Relaxed point defects in Rb3Y3S2Se4 (Cmcm)

Each is one defect in a periodic cell, named by the atoms that it adds and removes. Nearby atoms may have rearranged, and its site needn't be the most stable one. Unless it was free, the lattice is the bulk crystal's, which may come from another functional.

Se in place of one Rb atom (Rb17S12Se25Y18, charge -2, atomic moments summing to 0.7 μB), relaxed in r2SCAN:
72
Lattice="6.2501 -10.8179 0 6.2501 10.8179 0 0 0 15.7227" pbc="T T T"
S 6.245 -8.456 1.319
S 6.239 -1.215 1.4
S 6.24 5.998 1.415
Se 4.147 -4.802 1.512
Se 8.351 -4.768 1.482
Se 4.15 2.413 1.545
Se 8.34 2.416 1.544
Se 2.094 -1.205 1.556
Se 10.402 -1.172 1.557
Rb 4.315 -2.469 3.946
Rb 8.191 -2.373 3.885
Rb 6.254 1.082 3.914
Rb 1.918 1.3 3.923
Rb 10.618 1.468 3.913
Rb 4.102 4.872 3.941
Rb 8.326 4.871 3.94
Rb 6.216 8.309 3.957
Se 7.154 -6.528 4.883
Se 4.199 2.371 6.247
Se 2.078 -1.224 6.306
Se 10.404 -1.18 6.316
Se 8.31 2.404 6.287
Se 4.096 -4.778 6.363
Se 8.456 -4.443 6.366
S 6.223 -1.192 6.428
S 6.247 6.005 6.446
S 6.027 -8.718 6.565
Y 8.111 -7.138 7.454
Y 4.201 -7.24 7.852
Y 6.229 -3.58 7.86
Y 4.189 0.023 7.861
Y 8.268 -0.009 7.865
Y 6.204 3.605 7.858
Y 4.265 7.237 7.946
Y 8.274 7.191 7.885
Y 6.238 10.749 7.972
S 6.242 -5.995 9.215
S 6.233 1.217 9.303
Se 2.093 1.259 9.383
Se 4.084 4.769 9.371
S 6.276 8.386 9.415
Se 4.146 -2.389 9.469
Se 8.318 -2.375 9.502
Se 10.337 1.176 9.517
Se 8.315 4.772 9.465
Rb 6.26 -8.284 11.724
Rb 8.219 -4.89 11.728
Rb 4.249 2.358 11.734
Rb 4.264 -4.875 11.752
Rb 10.507 -1.267 11.802
Rb 1.988 -1.216 11.774
Rb 6.232 -1.06 11.781
Rb 8.19 2.337 11.785
Rb 6.213 6.077 11.774
Se 4.145 -2.402 14.108
Se 8.333 -2.397 14.102
Se 2.106 1.206 14.106
Se 10.387 1.197 14.101
Se 4.149 4.797 14.11
Se 8.335 4.795 14.108
S 6.244 -5.991 14.23
S 6.253 8.424 14.248
S 6.239 1.222 14.268
Y 6.25 -10.81 15.683
Y 4.242 -7.205 15.701
Y 8.25 -7.193 15.72
Y 6.246 -3.62 15.698
Y 4.215 0.004 15.703
Y 8.27 0.004 15.696
Y 6.239 3.615 15.706
Y 4.213 7.217 15.696
Y 8.275 7.202 15.701

Se in place of one Rb atom (Rb17S12Se25Y18, charge +2, atomic moments summing to 0.7 μB), loosely relaxed in r2SCAN:
72
Lattice="6.2501 -10.8179 0 6.2501 10.8179 0 0 0 15.7227" pbc="T T T"
Y 4.215 -7.256 0.002
Y 6.161 -3.607 0.02
Y 4.234 -0.01 -0.001
Y 6.247 3.593 0.008
Y 8.3 7.194 0.032
S 6.221 -8.487 1.381
S 6.24 -1.229 1.424
S 6.255 5.999 1.449
Se 4.16 -4.848 1.609
Se 2.11 -1.191 1.568
Se 10.417 -1.199 1.574
Se 4.134 2.403 1.567
Se 8.324 2.383 1.574
Se 8.088 -4.956 1.961
Se 6.677 -5.168 3.933
Rb 4.279 -2.364 3.93
Rb 8.252 -2.113 3.929
Rb 6.207 1.081 3.93
Rb 1.89 1.404 3.93
Rb 10.589 1.43 3.929
Rb 4.374 4.799 3.93
Rb 8.296 4.825 3.931
Rb 6.289 8.329 3.93
Se 8.09 -4.952 5.901
Se 4.162 -4.848 6.249
Se 2.112 -1.189 6.291
Se 10.416 -1.197 6.282
Se 4.133 2.402 6.29
Se 8.326 2.383 6.285
S 6.241 -1.229 6.438
S 6.255 5.998 6.414
S 6.223 -8.488 6.482
Y 6.161 -3.609 7.841
Y 6.247 3.588 7.85
Y 8.304 7.195 7.826
Y 4.216 -7.254 7.856
Y 8.217 -7.347 7.863
Y 0.006 -0.005 7.867
Y 4.234 -0.008 7.859
Y 8.264 -0.009 7.865
Y 4.383 7.301 7.886
S 6.263 -6.001 9.243
Se 8.356 -2.514 9.334
S 6.244 1.21 9.303
Se 4.064 4.844 9.303
S 6.286 8.406 9.323
Se 4.151 -2.432 9.437
Se 8.339 4.792 9.422
Se 2.103 1.169 9.468
Se 10.387 1.156 9.455
Rb 6.223 -8.311 11.792
Rb 4.27 -4.908 11.79
Rb 8.205 -4.899 11.791
Rb 1.996 -1.293 11.79
Rb 10.476 -1.313 11.79
Rb 6.297 -1.127 11.792
Rb 8.23 2.339 11.79
Rb 4.275 2.405 11.79
Rb 6.209 6.049 11.792
Se 4.15 -2.434 14.145
Se 2.105 1.169 14.113
Se 10.383 1.155 14.125
Se 8.357 -2.514 14.248
Se 8.342 4.792 14.157
S 6.262 -5.997 14.341
S 6.243 1.212 14.279
Se 4.06 4.841 14.277
S 6.285 8.41 14.259
Y 8.213 -7.348 15.72
Y 0.006 0.001 15.714
Y 8.26 -0.01 15.718
Y 4.384 7.298 15.693

Se in place of one Y atom (Rb18S12Se25Y17, charge +1), relaxed in r2SCAN:
72
Lattice="6.2501 -10.8179 0 6.2501 10.8179 0 0 0 15.7227" pbc="T T T"
Y 4.23 -7.2 0
Y 6.252 3.598 0.001
Y 4.233 7.201 -0.001
Y 8.285 7.198 -0.001
S 6.245 -8.579 1.347
S 6.257 -1.205 1.434
S 6.256 5.988 1.411
Se 1.964 -1.135 1.495
Se 10.546 -1.127 1.495
Se 4.156 -4.792 1.587
Se 8.36 -4.793 1.583
Se 4.144 2.405 1.559
Se 8.359 2.409 1.561
Rb 4.247 -2.318 3.943
Rb 8.26 -2.32 3.943
Rb 6.253 1.107 3.945
Rb 1.977 1.263 3.947
Rb 10.526 1.266 3.949
Rb 4.282 4.856 3.945
Rb 8.226 4.858 3.947
Rb 6.257 -6.14 3.951
Rb 6.253 8.283 3.957
Se 4.156 -4.796 6.27
Se 8.351 -4.796 6.271
Se 2.097 -1.194 6.277
Se 10.409 -1.193 6.276
Se 4.154 2.41 6.282
Se 8.351 2.41 6.281
S 6.252 -8.429 6.421
S 6.253 -1.215 6.413
S 6.253 5.991 6.427
Y 4.231 -7.209 7.857
Y 8.274 -7.209 7.858
Y 6.253 -3.603 7.855
Y 0.002 0 7.859
Y 4.233 0 7.859
Y 8.274 0 7.86
Y 6.253 3.603 7.862
Y 4.232 7.211 7.859
Y 8.276 7.209 7.86
S 6.254 -5.991 9.29
S 6.254 1.216 9.305
S 6.255 8.429 9.297
Se 4.155 -2.41 9.437
Se 8.353 -2.411 9.436
Se 2.097 1.193 9.44
Se 10.409 1.195 9.442
Se 4.156 4.798 9.447
Se 8.35 4.796 9.447
Rb 6.255 -8.283 11.763
Rb 4.281 -4.859 11.77
Rb 8.225 -4.856 11.772
Rb 1.984 -1.265 11.769
Rb 10.53 -1.264 11.768
Rb 6.255 -1.107 11.772
Rb 4.247 2.32 11.775
Rb 8.26 2.319 11.776
Rb 6.252 6.14 11.766
Se 4.149 4.793 14.135
Se 8.356 4.793 14.132
Se 4.151 -2.411 14.156
Se 8.367 -2.406 14.157
Se 1.971 1.125 14.217
Se 10.548 1.131 14.225
S 6.254 -5.986 14.305
S 6.254 1.206 14.283
S 6.262 8.593 14.382
Y 8.271 -7.208 15.721
Y 6.26 -3.597 15.716
Se 0.004 -0.006 15.718
Y 4.235 -0.003 15.72
Y 8.273 0.002 15.719

Se in place of one Y atom (Rb18S12Se25Y17, charge -1), loosely relaxed in r2SCAN:
72
Lattice="6.2501 -10.8179 0 6.2501 10.8179 0 0 0 15.7227" pbc="T T T"
Y 6.271 -3.606 0.003
Y 6.248 3.586 -0.001
Y 4.291 -7.191 0.109
Y 8.201 -7.19 0.119
Y 4.22 -0.078 0.109
Y 8.312 -0.042 0.071
Y 4.229 7.25 0.066
Y 8.315 7.236 0.086
S 6.276 -1.239 1.462
S 6.255 5.972 1.463
S 6.25 -8.209 1.566
Se 4.187 -4.779 1.611
Se 8.356 -4.777 1.605
Se 2.23 -1.278 1.641
Se 10.313 -1.255 1.594
Se 4.155 2.407 1.595
Se 8.336 2.413 1.605
Rb 1.929 1.212 3.832
Rb 10.567 1.219 3.832
Rb 6.251 8.357 3.843
Rb 8.235 -2.346 3.94
Rb 6.247 1.075 3.923
Rb 4.27 4.864 3.925
Rb 8.25 4.875 3.925
Rb 6.265 -6.067 3.972
Rb 4.335 -2.372 3.964
Se 4.153 -4.804 6.315
Se 8.357 -4.797 6.309
Se 2.1 -1.2 6.286
Se 10.406 -1.197 6.292
Se 4.141 2.396 6.274
Se 8.358 2.398 6.272
S 6.251 -8.439 6.433
S 6.252 5.996 6.423
S 6.26 -1.225 6.454
Y 6.251 3.597 7.837
Y 4.232 -7.227 7.858
Y 8.269 -7.224 7.857
Y 6.256 -3.615 7.889
Y 4.224 -0.01 7.857
Y 8.281 -0.001 7.864
Y 4.238 7.212 7.864
Y 8.268 7.215 7.861
Y 6.251 10.811 7.852
S 6.252 -6.009 9.307
S 6.245 1.214 9.287
S 6.253 8.422 9.305
Se 4.158 -2.418 9.449
Se 8.353 -2.414 9.449
Se 2.098 1.185 9.442
Se 10.401 1.191 9.448
Se 4.155 4.783 9.429
Se 8.347 4.794 9.424
Rb 6.247 -8.306 11.789
Rb 4.256 -4.886 11.832
Rb 8.242 -4.878 11.82
Rb 1.999 -1.292 11.778
Rb 10.52 -1.265 11.781
Rb 6.257 -1.09 11.826
Rb 4.278 2.334 11.79
Rb 8.156 2.374 11.772
Rb 6.242 6.031 11.786
Se 4.172 -2.418 14.145
Se 8.366 -2.412 14.129
Se 2.126 1.228 14.129
Se 10.302 1.338 14.088
Se 4.119 4.769 14.177
Se 8.361 4.79 14.182
S 6.31 8.221 14.188
S 6.261 -5.981 14.286
S 6.232 1.181 14.315
Se 6.244 10.74 14.338

Se in place of one Y atom (Rb18S12Se25Y17, charge -3), loosely relaxed in r2SCAN:
72
Lattice="6.2501 -10.8179 0 6.2501 10.8179 0 0 0 15.7227" pbc="T T T"
Y 4.326 -7.293 0.027
Y 8.266 -7.251 0.003
Y 6.277 -3.612 0.012
Se 10.981 -0.106 0.104
S 6.247 -1.212 1.421
S 6.3 5.993 1.447
Se 8.386 -4.779 1.521
S 6.323 -8.112 1.595
Se 4.175 -4.809 1.554
Se 2.22 -1.27 1.619
Se 4.203 2.435 1.607
Se 8.344 2.425 1.603
Se 10.253 -1.593 2.041
Rb 10.625 1.191 3.727
Rb 1.962 1.225 3.772
Rb 4.266 4.947 3.836
Rb 6.291 -5.999 3.912
Rb 4.312 -2.364 3.869
Rb 6.273 1.061 3.86
Rb 8.288 4.865 3.861
Rb 6.435 8.257 3.904
Rb 8.004 -2.462 3.999
Se 8.394 2.394 6.249
Se 4.181 -4.779 6.307
Se 8.377 -4.803 6.34
Se 2.133 -1.182 6.297
Se 10.424 -1.207 6.28
Se 4.165 2.409 6.253
S 6.276 -8.437 6.408
S 6.281 6.002 6.425
S 6.259 -1.22 6.471
Y 4.268 -7.227 7.836
Y 6.279 3.603 7.806
Y 8.288 -7.233 7.851
Y 6.272 -3.601 7.913
Y 0.013 0.002 7.856
Y 4.241 0.006 7.863
Y 8.315 -0.003 7.857
Y 4.267 7.228 7.873
Y 8.296 7.231 7.87
S 6.274 -6.001 9.294
S 6.27 1.229 9.253
S 6.282 8.437 9.3
Se 2.128 1.191 9.428
Se 10.423 1.205 9.432
Se 4.178 4.781 9.397
Se 8.386 4.795 9.378
Se 4.165 -2.402 9.466
Se 8.391 -2.4 9.467
Rb 6.365 -8.286 11.843
Rb 8.285 -4.88 11.85
Rb 4.33 2.389 11.845
Rb 8.089 2.431 11.752
Rb 6.293 5.973 11.781
Rb 4.265 -4.903 11.862
Rb 1.975 -1.204 11.934
Rb 6.274 -1.043 11.85
Rb 10.622 -1.219 11.96
Se 10.27 1.473 13.819
Se 4.21 -2.41 14.106
Se 8.326 -2.421 14.106
Se 2.226 1.29 14.085
S 6.36 8.091 14.069
Se 4.18 4.842 14.167
Se 8.399 4.78 14.171
S 6.28 -5.978 14.25
S 6.253 1.23 14.288
Y 4.127 0.011 15.716
Y 8.298 0.006 15.716
Y 6.276 3.631 15.696
Y 8.273 7.267 15.695
Y 4.343 7.372 15.673

Se in place of one Y atom (Rb18S12Se25Y17, charge -2, atomic moments summing to 0.6 μB), loosely relaxed in r2SCAN:
72
Lattice="6.2501 -10.8179 0 6.2501 10.8179 0 0 0 15.7227" pbc="T T T"
Y 6.279 -3.589 0.018
Y 4.181 -0.004 0.043
Y 6.259 3.617 0.006
Y 4.296 -7.219 0.077
Y 8.233 -7.246 0.051
Y 2.095 -3.577 0.105
Y 8.329 0.004 0.051
Y 4.223 7.259 0.083
S 6.264 -1.214 1.443
S 6.267 5.996 1.493
S 6.263 -8.189 1.568
Se 4.2 -4.784 1.618
Se 8.359 -4.788 1.593
Se 2.228 -1.266 1.638
Se 4.181 2.43 1.625
Se 8.338 2.438 1.631
Se 10.269 -1.267 1.651
Rb 1.934 1.222 3.809
Rb 10.578 1.227 3.813
Rb 6.253 8.375 3.832
Rb 6.276 -6.053 3.948
Rb 8.182 -2.367 3.932
Rb 4.323 -2.35 3.933
Rb 6.257 1.065 3.901
Rb 4.263 4.886 3.91
Rb 8.256 4.889 3.917
Se 4.154 -4.801 6.308
Se 8.353 -4.802 6.315
Se 2.099 -1.198 6.292
Se 10.402 -1.199 6.29
Se 4.143 2.398 6.271
Se 8.36 2.399 6.268
S 6.253 -8.44 6.431
S 6.252 5.998 6.423
S 6.25 -1.228 6.458
Y 6.253 3.595 7.829
Y 4.239 -7.228 7.858
Y 8.266 -7.23 7.863
Y 6.246 -3.62 7.892
Y 4.222 -0.005 7.865
Y 8.28 -0.004 7.859
Y 4.236 7.216 7.86
Y 8.27 7.218 7.863
Y 6.25 10.812 7.861
S 6.251 -6.016 9.311
S 6.252 1.217 9.279
S 6.253 8.421 9.304
Se 8.339 -2.421 9.442
Se 2.103 1.188 9.442
Se 10.398 1.194 9.441
Se 4.151 4.788 9.41
Se 8.356 4.789 9.406
Se 4.151 -2.416 9.457
Rb 6.256 5.979 11.743
Rb 8.249 -4.895 11.848
Rb 10.462 -1.269 11.774
Rb 4.332 2.386 11.817
Rb 8.153 2.399 11.796
Rb 6.262 -8.397 11.903
Rb 4.256 -4.898 11.851
Rb 1.996 -1.241 11.858
Rb 6.252 -1.063 11.854
Se 4.186 -2.422 14.146
Se 8.366 -2.406 14.139
Se 2.281 1.321 14.105
Se 10.213 1.394 14.085
S 6.328 8.05 14.136
Se 4.165 4.831 14.183
Se 8.353 4.825 14.186
S 6.261 -5.967 14.281
S 6.26 1.221 14.322
Se 6.048 10.363 14.332

Rb in place of one S atom (Rb19S11Se24Y18, charge +1), loosely relaxed in r2SCAN:
72
Lattice="6.2501 -10.8179 0 6.2501 10.8179 0 0 0 15.7227" pbc="T T T"
S 6.259 -1.17 1.439
S 6.258 6.023 1.423
Se 4.17 -4.803 1.538
Se 8.351 -4.81 1.533
Se 2.026 -1.089 1.52
Se 10.487 -1.097 1.511
Se 4.097 2.463 1.529
Se 8.43 2.459 1.527
Rb 6.187 -9.198 2.694
Rb 4.253 -2.382 3.877
Rb 8.249 -2.402 3.876
Rb 6.236 1.189 3.886
Rb 4.274 4.896 3.927
Rb 8.24 4.894 3.925
Rb 6.256 8.292 3.937
Rb 6.254 -5.902 3.99
Rb 9.787 0.941 4.178
Rb 2.626 1.007 4.171
S 6.246 -8.471 6.26
Se 4.139 -4.783 6.269
Se 8.365 -4.788 6.27
Se 2.123 -1.251 6.311
Se 10.381 -1.266 6.322
S 6.256 -1.18 6.376
Se 4.238 2.471 6.363
Se 8.256 2.474 6.369
S 6.252 5.992 6.458
Y 4.233 -7.206 7.81
Y 8.265 -7.206 7.814
Y 6.252 -3.595 7.826
Y 6.249 10.795 7.817
Y 4.251 0 7.89
Y 8.253 0.001 7.901
Y 4.227 7.193 7.884
Y 8.277 7.199 7.878
Y 6.248 3.65 7.958
S 6.25 -6.003 9.222
S 6.251 1.204 9.333
S 6.254 8.428 9.285
Se 4.186 -2.406 9.421
Se 8.318 -2.408 9.426
Se 2.077 1.207 9.378
Se 10.426 1.21 9.384
Se 4.105 4.807 9.459
Se 8.395 4.814 9.455
Rb 6.258 -8.256 11.707
Rb 2.008 -1.27 11.718
Rb 10.505 -1.27 11.72
Rb 6.252 6.109 11.738
Rb 4.289 -4.828 11.765
Rb 8.218 -4.83 11.768
Rb 6.253 -1.078 11.806
Rb 4.287 2.356 11.762
Rb 8.224 2.363 11.762
Se 4.153 -2.373 14.149
Se 8.365 -2.378 14.147
Se 2.127 1.228 14.065
Se 10.392 1.233 14.071
Se 4.193 4.847 14.092
Se 8.322 4.856 14.092
S 6.26 -5.945 14.232
S 6.266 8.347 14.177
S 6.259 1.267 14.297
Y 6.26 10.706 15.369
Y 4.208 -7.135 15.555
Y 8.301 -7.149 15.567
Y 6.257 -3.566 15.702
Y 4.232 0.037 15.701
Y 8.281 0.034 15.695
Y 6.258 3.646 15.709
Y 4.228 7.212 15.699
Y 8.288 7.214 15.697

Rb in place of one S atom (Rb19S11Se24Y18, charge +3), relaxed in r2SCAN:
72
Lattice="6.2501 -10.8179 0 6.2501 10.8179 0 0 0 15.7227" pbc="T T T"
Y 6.251 -3.593 0.028
Y 4.233 -0.008 0.023
Y 8.27 -0.007 0.024
Y 6.251 3.589 0.067
Y 4.214 7.202 0.071
Y 8.289 7.202 0.07
S 6.251 -1.214 1.464
Se 4.025 2.459 1.547
Se 8.473 2.459 1.549
S 6.251 5.987 1.455
Se 4.173 -4.918 1.569
Se 8.329 -4.919 1.566
Se 1.984 -1.113 1.553
Se 10.516 -1.117 1.551
Rb 6.272 -8.484 1.733
Rb 4.24 -2.358 3.974
Rb 8.261 -2.357 3.974
Rb 6.251 1.122 3.978
Rb 4.289 4.874 4.023
Rb 8.213 4.875 4.024
Rb 6.251 8.275 4.024
Rb 6.249 -5.89 4.181
Rb 2.197 1.139 4.197
Rb 10.309 1.144 4.191
S 6.252 -8.425 6.332
Se 4.131 -4.775 6.324
Se 8.372 -4.776 6.322
Se 2.109 -1.23 6.328
Se 10.394 -1.228 6.326
Se 4.191 2.421 6.331
Se 8.313 2.421 6.329
S 6.25 -1.214 6.427
S 6.251 5.991 6.483
Y 4.227 -7.209 7.866
Y 8.277 -7.208 7.868
Y 6.252 -3.589 7.888
Y 4.243 -0.008 7.895
Y 8.26 -0.007 7.894
Y 6.252 3.612 7.919
Y 4.232 7.205 7.905
Y 8.27 7.205 7.907
Y 6.251 10.814 7.868
S 6.252 -6.007 9.287
S 6.252 1.201 9.333
S 6.251 8.464 9.309
Se 2.084 1.204 9.434
Se 10.418 1.204 9.434
Se 4.167 -2.406 9.47
Se 8.336 -2.405 9.469
Se 4.122 4.781 9.464
Se 8.383 4.779 9.464
Rb 6.255 6.154 11.583
Rb 6.251 -8.293 11.723
Rb 4.3 -4.845 11.734
Rb 8.204 -4.843 11.732
Rb 2.018 -1.246 11.731
Rb 10.484 -1.247 11.732
Rb 4.273 2.3 11.743
Rb 8.231 2.3 11.745
Rb 6.252 -1.099 11.802
Se 4.356 4.908 14.017
Se 8.153 4.905 14.021
Se 4.134 -2.424 14.211
Se 8.367 -2.424 14.211
S 6.251 8.191 14.166
Se 1.996 1.257 14.268
Se 10.509 1.26 14.274
S 6.251 -6.11 14.421
S 6.252 1.229 14.359
Y 2.375 3.825 15.388
Y 10.13 3.824 15.397
Y 6.252 10.401 15.382

Rb in place of one S atom (Rb19S11Se24Y18, charge +2, atomic moments summing to 0.6 μB), relaxed in r2SCAN:
72
Lattice="6.2501 -10.8179 0 6.2501 10.8179 0 0 0 15.7227" pbc="T T T"
Y 6.254 3.612 0.023
Y 4.207 7.188 0.006
Y 8.303 7.195 0.006
S 6.257 -1.162 1.441
S 6.256 6.005 1.423
Se 4.177 -4.807 1.547
Se 8.337 -4.809 1.545
Se 1.986 -1.103 1.517
Se 10.523 -1.116 1.513
Se 4.038 2.468 1.542
Se 8.485 2.471 1.543
Rb 6.196 -9.086 2.302
Rb 8.257 -2.354 3.92
Rb 4.246 -2.345 3.92
Rb 6.247 1.157 3.927
Rb 6.255 -5.91 4.035
Rb 4.285 4.889 3.964
Rb 8.223 4.89 3.966
Rb 6.253 8.277 3.973
Rb 2.403 1.092 4.215
Rb 10.053 1.057 4.237
S 6.243 -8.46 6.265
Se 4.138 -4.782 6.281
Se 8.366 -4.785 6.282
Se 10.387 -1.258 6.329
Se 2.114 -1.247 6.319
Se 4.222 2.447 6.346
S 6.254 -1.195 6.397
Se 8.272 2.45 6.354
S 6.251 5.988 6.464
Y 4.231 -7.206 7.828
Y 8.267 -7.209 7.827
Y 6.252 -3.592 7.841
Y 6.251 10.797 7.842
Y 4.251 -0.004 7.886
Y 8.251 -0.005 7.896
Y 6.248 3.632 7.937
Y 4.23 7.19 7.891
Y 8.273 7.195 7.886
S 6.251 -6.003 9.241
S 6.251 1.205 9.334
S 6.253 8.434 9.298
Se 4.177 -2.407 9.431
Se 8.327 -2.409 9.436
Se 2.08 1.205 9.395
Se 10.424 1.207 9.399
Se 4.108 4.786 9.451
Se 8.391 4.791 9.451
Rb 6.257 -8.261 11.709
Rb 4.284 -4.82 11.729
Rb 8.225 -4.822 11.734
Rb 2.021 -1.257 11.703
Rb 10.491 -1.253 11.706
Rb 6.249 6.086 11.656
Rb 6.252 -1.09 11.795
Rb 4.262 2.324 11.759
Rb 8.249 2.325 11.761
Se 2.054 1.234 14.145
Se 4.234 4.856 14.068
Se 8.276 4.863 14.064
S 6.259 8.235 14.126
S 6.257 -5.904 14.206
Se 4.132 -2.372 14.16
Se 8.381 -2.371 14.158
Se 10.47 1.242 14.159
S 6.26 1.25 14.316
Y 6.261 10.491 15.308
Y 4.133 -7.034 15.475
Y 8.373 -7.049 15.484
Y 6.258 -3.539 15.698
Y 4.227 0.032 15.713
Y 8.288 0.03 15.714

Rb in place of one Se atom (Rb19S12Se23Y18, charge +1), relaxed in r2SCAN:
72
Lattice="6.2501 -10.8179 0 6.2501 10.8179 0 0 0 15.7227" pbc="T T T"
S 6.313 -8.391 1.391
S 6.309 -1.186 1.413
S 6.29 5.969 1.383
Se 8.311 2.457 1.488
Se 8.422 -4.869 1.561
Se 4.186 -4.789 1.552
Se 10.505 -1.158 1.611
Se 2.19 -1.119 1.562
Rb 2.938 2.104 3.074
Rb 6.265 -6.082 3.927
Rb 8.277 -2.365 3.89
Rb 4.329 -2.326 3.916
Rb 6.33 1.057 3.932
Rb 10.13 1.423 3.894
Rb 8.293 4.856 3.912
Rb 6.354 7.985 3.899
Rb 0.52 0.317 4.037
Rb 4.384 5.037 4.005
Se 10.495 -1.161 6.204
Se 4.186 2.427 6.213
Se 4.182 -4.787 6.272
Se 8.392 -4.777 6.258
Se 2.157 -1.219 6.292
Se 8.331 2.455 6.317
S 6.255 -8.414 6.394
S 6.308 -1.2 6.396
S 6.308 5.994 6.455
Y 8.297 -7.199 7.81
Y 6.292 -3.59 7.834
Y 4.275 0.01 7.824
Y 8.317 0.014 7.838
Y 4.273 7.239 7.843
Y 4.257 -7.189 7.858
Y 0.045 0.011 7.891
Y 6.26 3.619 7.881
Y 8.329 7.215 7.88
S 6.288 -5.979 9.259
S 6.289 1.216 9.27
S 6.288 8.447 9.286
Se 4.213 -2.389 9.418
Se 8.402 -2.387 9.395
Se 2.155 1.22 9.399
Se 10.439 1.203 9.417
Se 4.162 4.823 9.409
Se 8.377 4.806 9.437
Rb 6.289 -8.285 11.735
Rb 4.29 -4.848 11.747
Rb 8.249 -4.82 11.735
Rb 4.327 2.362 11.746
Rb 10.56 -1.255 11.779
Rb 2.038 -1.249 11.761
Rb 6.32 -1.092 11.756
Rb 8.279 2.351 11.763
Rb 6.278 6.152 11.758
Se 4.216 -2.409 14.129
Se 2.158 1.212 14.108
Se 10.454 1.214 14.124
Se 4.176 4.849 14.077
Se 8.363 4.825 14.109
S 6.257 -5.937 14.223
Se 8.407 -2.404 14.153
S 6.319 1.21 14.232
S 6.302 8.451 14.281
Y 8.257 -7.149 15.521
Y 4.317 0 15.608
Y 6.228 3.6 15.636
Y 4.233 -7.19 15.686
Y 6.301 -3.594 15.713
Y 0.053 0.02 15.664
Y 8.329 0.008 15.696
Y 4.279 7.227 15.711
Y 8.322 7.218 15.687

Rb in place of one Se atom (Rb19S12Se23Y18, charge +3), loosely relaxed in r2SCAN:
72
Lattice="6.2501 -10.8179 0 6.2501 10.8179 0 0 0 15.7227" pbc="T T T"
Y 8.271 -0.011 0.035
Y 12.493 0.01 0.031
Y 4.24 7.217 0.027
Y 4.202 -7.221 0.069
Y 6.258 -3.612 0.068
Y 8.27 7.231 0.066
S 6.334 -8.366 1.416
S 6.172 -1.188 1.433
S 6.254 5.886 1.419
Se 8.384 -4.977 1.569
Se 4.147 -4.799 1.61
Se 10.405 -1.196 1.622
Se 2.224 -1.081 1.572
Se 8.203 2.46 1.58
Rb 4.126 2.44 1.98
Rb 6.223 -6.11 4.023
Rb 4.271 -2.372 4.023
Rb 8.22 -2.411 3.969
Rb 10.477 1.303 3.973
Rb 8.251 4.883 4.023
Rb 6.313 8.319 3.975
Rb 6.507 0.906 4.147
Rb 1.689 1.122 4.163
Rb 4.3 5.193 4.163
Se 4.159 2.409 6.064
Se 4.15 -4.798 6.338
Se 8.329 -4.781 6.323
Se 2.091 -1.221 6.324
Se 10.405 -1.196 6.276
Se 8.375 2.418 6.319
S 6.212 -8.431 6.465
S 6.269 -1.248 6.46
S 6.269 6.026 6.468
Y 8.272 -7.215 7.842
Y 4.231 0.004 7.84
Y 6.247 3.605 7.84
Y 4.223 -7.207 7.904
Y 6.246 -3.61 7.903
Y 8.287 -0.009 7.902
Y 12.484 -0.012 7.908
Y 4.23 7.231 7.907
Y 8.279 7.213 7.913
S 6.287 -6.021 9.307
S 6.23 1.231 9.272
S 6.243 8.436 9.344
Se 2.122 1.207 9.416
Se 4.152 4.771 9.416
Se 4.158 -2.365 9.458
Se 8.357 -2.408 9.477
Se 10.4 1.184 9.478
Se 8.306 4.781 9.457
Rb 4.295 -4.881 11.612
Rb 6.254 -8.346 11.743
Rb 8.263 -4.859 11.738
Rb 6.287 -1.068 11.743
Rb 4.276 2.34 11.727
Rb 8.225 2.316 11.741
Rb 6.21 6.141 11.745
Rb 10.51 -1.257 11.814
Rb 1.958 -1.231 11.75
Se 4.165 -2.588 14.049
Se 8.495 4.906 14.048
S 6.08 -5.914 14.198
Se 8.337 -2.436 14.215
Se 10.387 1.21 14.212
Se 2.19 1.239 14.261
Se 4.152 4.702 14.256
S 6.164 1.27 14.417
S 6.271 8.437 14.361
Y 7.979 -7.055 15.426
Y 4.247 -0.337 15.444
Y 6.537 3.777 15.434

Rb in place of one Se atom (Rb19S12Se23Y18, charge +2, atomic moments summing to 0.5 μB), relaxed in r2SCAN:
72
Lattice="6.2501 -10.8179 0 6.2501 10.8179 0 0 0 15.7227" pbc="T T T"
Y 4.214 -7.219 0.031
Y 6.276 -3.593 0.025
Y 0.05 0.004 0.011
Y 8.343 -0.025 0.005
Y 4.274 7.198 0.011
Y 8.305 7.212 0.038
S 6.382 -8.367 1.402
S 6.278 -1.21 1.425
S 6.266 5.913 1.437
Se 8.406 -4.958 1.556
Se 4.184 -4.801 1.589
Se 10.472 -1.21 1.616
Se 2.233 -1.08 1.584
Se 8.326 2.414 1.568
Rb 3.431 2.643 2.57
Rb 8.235 -2.384 3.931
Rb 10.433 1.301 3.944
Rb 6.363 8.282 3.94
Rb 6.223 -6.105 3.996
Rb 4.293 -2.368 3.984
Rb 6.417 0.975 4.015
Rb 8.266 4.863 3.974
Rb 1.402 0.87 4.225
Rb 4.35 5.342 4.163
Se 4.09 2.415 6.077
Se 4.143 -4.803 6.332
Se 8.32 -4.773 6.316
Se 10.439 -1.204 6.256
Se 8.35 2.416 6.294
Se 2.102 -1.278 6.371
S 6.264 -1.234 6.426
S 6.182 -8.426 6.483
S 6.291 6.026 6.485
Y 8.242 -7.204 7.841
Y 4.232 -0.006 7.83
Y 6.238 3.602 7.828
Y 4.204 -7.206 7.905
Y 6.24 -3.602 7.89
Y 8.283 -0.008 7.856
Y 12.482 -0.022 7.928
Y 4.234 7.23 7.9
Y 8.289 7.188 7.944
S 6.238 1.225 9.241
S 6.251 -5.997 9.307
Se 8.362 -2.397 9.443
Se 2.124 1.206 9.405
Se 4.144 4.772 9.398
S 6.241 8.427 9.351
Se 4.17 -2.376 9.459
Se 10.387 1.173 9.459
Se 8.306 4.761 9.462
Rb 6.251 -8.328 11.729
Rb 4.239 -4.855 11.697
Rb 8.255 -4.844 11.728
Rb 4.312 2.333 11.729
Rb 10.527 -1.265 11.819
Rb 1.992 -1.242 11.782
Rb 6.299 -1.093 11.756
Rb 8.256 2.323 11.773
Rb 6.241 6.122 11.778
Se 4.19 -2.484 14.115
Se 4.183 4.768 14.149
Se 8.425 4.843 14.12
S 6.135 -5.915 14.171
Se 8.385 -2.445 14.187
Se 2.178 1.218 14.171
Se 10.459 1.204 14.183
S 6.323 1.196 14.268
S 6.303 8.429 14.342
Y 8.079 -7.077 15.378
Y 4.332 -0.129 15.544
Y 6.395 3.622 15.566
